Relaxed structures: Fm-3m ThN(100) on Fd-3m TiW(100) [bcc (100)]

8 cells of ThN(100) on 5 of TiW(100), with [010] along [01-3]; the film is strained by −2.9% and −2.9% in the plane and +2.4% along its normal. The learned potential PET-MAD placed the film on the substrate, for up to three pairs of terminations. DFT then relaxed up to 6 Å on each side of the interface, with the rest of the substrate held and the rest of the film rigid, and the same atoms of each slab alone.

The interface (40 N, 40 Th, 40 Ti and 40 W atoms), relaxed in r2SCAN+rVV10:
160
Lattice="4.4839 8.9677 0 -8.9677 4.4839 0 0 0 38.4" pbc="T T F"
Ti -6.72 4.485 7.373
Ti -2.236 4.485 7.373
Ti -6.72 8.969 7.373
Ti -2.236 8.969 7.373
Ti 2.248 8.969 7.373
W -0.001 2.241 7.621
W -4.485 6.725 7.621
W -0.001 6.725 7.621
W -4.485 11.209 7.621
W -0.001 11.209 7.621
W 0 -0.001 8.971
Ti -2.242 2.241 8.952
W -4.483 4.483 8.971
W 0 4.483 8.971
Ti -6.726 6.724 8.952
Ti -2.242 6.724 8.952
Ti 2.242 6.724 8.952
W -4.484 8.966 8.971
W 0 8.966 8.971
Ti -2.242 11.208 8.952
Ti -0.003 2.242 10.542
Ti -4.487 6.726 10.542
Ti -0.003 6.726 10.542
Ti -4.487 11.21 10.542
Ti -0.003 11.21 10.542
W -6.726 4.483 10.581
W -2.242 4.483 10.581
W 2.242 4.483 10.581
W -2.242 8.967 10.581
W 2.242 8.967 10.581
Ti 0 0 12.15
W -2.242 2.242 12.15
Ti -4.484 4.484 12.15
Ti 0 4.484 12.15
W -6.726 6.726 12.15
W -2.242 6.726 12.15
W 2.242 6.726 12.15
Ti -4.484 8.968 12.15
Ti 0 8.968 12.15
W -2.242 11.21 12.15
W -0.012 2.233 13.709
W -4.481 2.255 13.704
Ti -6.706 4.463 13.739
Ti -2.242 4.485 13.747
Ti 2.223 4.506 13.739
W -4.471 6.736 13.709
W -0.002 6.713 13.704
Ti -2.264 8.971 13.728
Ti 2.264 8.966 13.728
W -4.483 11.21 13.731
Ti -6.726 6.727 15.222
W 0 8.969 15.204
Ti -2.287 2.273 15.325
W -0.051 4.449 15.344
W -4.432 4.521 15.344
Ti -2.197 6.698 15.326
Ti 2.255 6.785 15.341
W -4.531 9.012 15.305
Ti -2.254 11.153 15.342
W -4.436 13.41 15.305
W -6.586 4.362 16.84
W 2.103 4.61 16.84
Ti -0.109 2.057 16.907
Ti -4.375 6.915 16.906
W -2.349 8.842 16.88
W 2.351 9.097 16.879
Ti -4.615 2.375 16.993
W -2.242 4.486 16.999
Ti 0.131 6.595 16.992
Ti -4.484 11.212 17.043
W -6.726 6.728 17.834
Ti 0.002 8.969 17.887
W -2.704 2.329 18.564
W -1.779 6.645 18.564
W 2.375 7.299 18.627
W -2.374 10.643 18.626
Ti -0.138 3.81 18.67
Ti -8.273 4.295 18.715
Ti -4.345 5.165 18.671
Ti -5.177 9.162 18.715
Th -1.11 1.121 20.694
N -3.31 2.207 20.719
Th -5.577 3.362 20.681
N 0.028 3.391 20.74
N -4.51 5.585 20.741
Th 1.093 5.614 20.682
Th -6.725 6.73 20.735
N -1.173 6.769 20.719
Th -3.373 7.856 20.695
Th 0 8.972 20.657
N -7.842 4.503 20.756
Th -2.242 4.488 20.811
N 2.221 7.838 20.755
N -5.61 8.957 20.756
N -2.22 10.106 20.755
Th -4.484 11.213 20.852
N 0 8.972 23.156
N -1.122 1.12 23.322
Th -3.35 2.244 23.311
N -5.595 3.353 23.323
Th 0.006 3.37 23.325
Th -7.837 4.497 23.333
Th -4.489 5.607 23.325
N 1.112 5.624 23.323
N -6.725 6.73 23.296
Th -1.133 6.733 23.311
Th 2.236 7.847 23.317
N -3.361 7.856 23.323
Th -5.614 8.964 23.333
Th -2.236 10.097 23.317
N -2.241 4.489 23.429
N -4.483 11.214 23.45
Th -1.12 1.125 25.944
N -3.362 2.246 25.944
Th -5.604 3.367 25.944
N 0.001 3.367 25.944
N -7.846 4.488 25.944
Th -2.241 4.488 25.944
N -4.483 5.609 25.944
Th 1.122 5.609 25.944
Th -6.725 6.73 25.944
N -1.12 6.73 25.944
Th -3.362 7.851 25.944
N 2.243 7.851 25.944
N -5.604 8.972 25.944
Th 0.001 8.972 25.944
N -2.241 10.093 25.944
Th -4.483 11.214 25.944
Th -3.359 2.24 28.501
Th 0.004 3.361 28.501
Th -7.843 4.482 28.501
Th -4.48 5.603 28.501
Th -1.117 6.724 28.501
Th 2.246 7.845 28.501
Th -5.601 8.966 28.501
Th -2.238 10.087 28.501
N -1.115 1.125 28.645
N -5.599 3.367 28.645
N -2.236 4.487 28.645
N 1.127 5.609 28.645
N -6.72 6.729 28.645
N -3.357 7.85 28.645
N 0.006 8.971 28.645
N -4.478 11.213 28.645
N -3.355 2.247 30.986
N 0.008 3.368 30.986
N -7.839 4.489 30.986
N -4.476 5.61 30.986
N -1.113 6.731 30.986
N 2.25 7.852 30.986
N -5.597 8.973 30.986
N -2.234 10.094 30.986
Th -1.114 1.117 31.086
Th -5.598 3.359 31.086
Th -2.235 4.48 31.086
Th 1.128 5.601 31.086
Th -6.719 6.722 31.086
Th -3.356 7.843 31.086
Th 0.007 8.964 31.086
Th -4.477 11.206 31.086

The strained slab of Fm-3m ThN(100) alone (40 N and 40 Th atoms), relaxed in r2SCAN+rVV10:
80
Lattice="4.4839 8.9677 0 -8.9677 4.4839 0 0 0 24" pbc="T T F"
Th -1.125 1.135 6.83
N -3.366 2.256 6.797
Th -5.609 3.377 6.831
N -0.005 3.377 6.797
N -7.851 4.497 6.797
Th -2.246 4.498 6.829
N -4.487 5.619 6.797
Th 1.117 5.619 6.83
Th -6.73 6.739 6.832
N -1.125 6.739 6.797
Th -3.367 7.86 6.83
N 2.238 7.861 6.797
N -5.608 8.982 6.797
Th -0.004 8.982 6.831
N -2.247 10.103 6.797
Th -4.488 11.223 6.829
N -1.125 1.135 9.347
N -5.609 3.377 9.348
N -2.246 4.498 9.347
N 1.117 5.619 9.348
N -6.73 6.74 9.349
N -3.367 7.861 9.348
N -0.004 8.982 9.349
N -4.488 11.223 9.347
Th -3.367 2.256 9.415
Th -0.004 3.377 9.415
Th -7.851 4.498 9.415
Th -4.488 5.619 9.415
Th -1.125 6.74 9.415
Th 2.238 7.861 9.415
Th -5.609 8.981 9.415
Th -2.246 10.102 9.415
Th -1.124 1.135 12
N -3.366 2.256 12
Th -5.608 3.377 12
N -0.003 3.376 12
N -7.85 4.497 12
Th -2.245 4.497 12
N -4.487 5.618 12
Th 1.118 5.618 12
Th -6.729 6.739 12
N -1.124 6.739 12
Th -3.366 7.86 12
N 2.239 7.86 12
N -5.608 8.981 12
Th -0.003 8.981 12
N -2.245 10.102 12
Th -4.487 11.223 12
Th -3.363 2.249 14.557
Th 0 3.37 14.557
Th -7.847 4.491 14.557
Th -4.484 5.612 14.557
Th -1.121 6.733 14.557
Th 2.242 7.854 14.557
Th -5.605 8.975 14.557
Th -2.242 10.096 14.557
N -1.119 1.134 14.701
N -5.603 3.376 14.701
N -2.24 4.497 14.701
N 1.123 5.618 14.701
N -6.724 6.739 14.701
N -3.361 7.859 14.701
N 0.002 8.98 14.701
N -4.482 11.222 14.701
N -3.359 2.256 17.043
N 0.004 3.377 17.043
N -7.843 4.498 17.043
N -4.48 5.619 17.043
N -1.117 6.74 17.043
N 2.245 7.861 17.043
N -5.601 8.982 17.043
N -2.238 10.103 17.043
Th -1.119 1.127 17.142
Th -5.602 3.369 17.142
Th -2.24 4.489 17.142
Th 1.123 5.61 17.142
Th -6.723 6.731 17.142
Th -3.361 7.852 17.142
Th 0.002 8.973 17.142
Th -4.481 11.215 17.142
